Relaxed surfaces of Rb3Ag3As2 (R-3m)

Miller indices refer to the conventional cell with roughly a = 6.1 Å, c = 21.7 Å. A slab's termination, or an adsorbate's site, needn't be the most stable one. Unless it was free, the lattice is the bulk crystal's, which may come from another functional.

A (0001) slab (12 Ag, 8 As and 12 Rb atoms), relaxed in r2SCAN+rVV10:
32
Lattice="6.1092 0 0 0 10.5815 0 0 0 30.3293" pbc="T T F"
Rb 0 10.554 8.581
Rb 3.055 2.055 9.444
Rb 0 6.805 9.377
As 3.055 8.943 9.645
As 0 3.422 9.77
Ag 3.055 7.106 11.461
Ag 1.521 4.403 11.57
Ag 4.589 4.403 11.57
Ag 1.556 9.699 11.584
Ag 4.554 9.699 11.584
Ag 0 1.74 11.66
As 3.055 5.37 13.343
As 0 10.511 13.439
Rb 3.055 1.776 13.495
Rb 0 7.042 13.521
Rb 0 3.538 15.179
Rb 3.055 8.807 15.15
Rb 3.055 5.303 16.808
Rb 0 10.569 16.835
As 3.055 1.834 16.89
As 0 6.975 16.987
Ag 3.055 0.024 18.67
Ag 1.499 2.646 18.746
Ag 4.61 2.646 18.746
Ag 1.534 7.942 18.76
Ag 4.575 7.942 18.76
Ag 0 5.239 18.868
As 3.055 8.923 20.559
As 0 3.402 20.684
Rb 0 10.29 20.886
Rb 3.055 5.541 20.952
Rb 3.055 1.792 21.748

A (0001) slab (18 Ag, 12 As and 18 Rb atoms), relaxed in r2SCAN+rVV10 with the first 18 atoms held:
48
Lattice="6.1092 0 0 0 10.5815 0 0 0 37.5439" pbc="T T F"
Rb 0 3.527 15.165
Rb 3.055 8.818 15.165
Rb 0 0 16.81
Rb 3.055 5.291 16.81
As 3.055 1.764 16.935
As 0 7.054 16.935
Ag 3.055 0 18.772
Ag 1.527 2.645 18.772
Ag 4.582 2.645 18.772
Ag 0 5.291 18.772
Ag 1.527 7.936 18.772
Ag 4.582 7.936 18.772
As 0 3.527 20.609
As 3.055 8.818 20.609
Rb 0 0 20.734
Rb 3.055 5.291 20.734
Rb 3.055 1.764 22.379
Rb 0 7.054 22.379
Rb 0 10.555 8.577
Rb 3.055 2.054 9.444
Rb 0 6.803 9.375
As 3.055 8.94 9.643
As 0 3.424 9.767
Ag 3.055 7.104 11.46
Ag 1.521 4.4 11.569
Ag 4.588 4.4 11.569
Ag 1.558 9.702 11.58
Ag 4.552 9.702 11.58
Ag 0 1.742 11.656
As 3.055 5.367 13.344
As 0 10.514 13.432
Rb 3.055 1.773 13.507
Rb 0 7.047 13.506
Rb 0 3.534 24.038
Rb 3.055 8.808 24.037
As 0 0.067 24.112
As 3.055 5.215 24.2
Ag 0 8.84 25.888
Ag 1.558 0.88 25.964
Ag 4.552 0.88 25.964
Ag 1.521 6.181 25.975
Ag 4.588 6.181 25.975
Ag 3.055 3.477 26.084
As 0 7.157 27.777
As 3.055 1.642 27.901
Rb 3.055 8.527 28.099
Rb 0 3.778 28.169
Rb 0 0.027 28.967
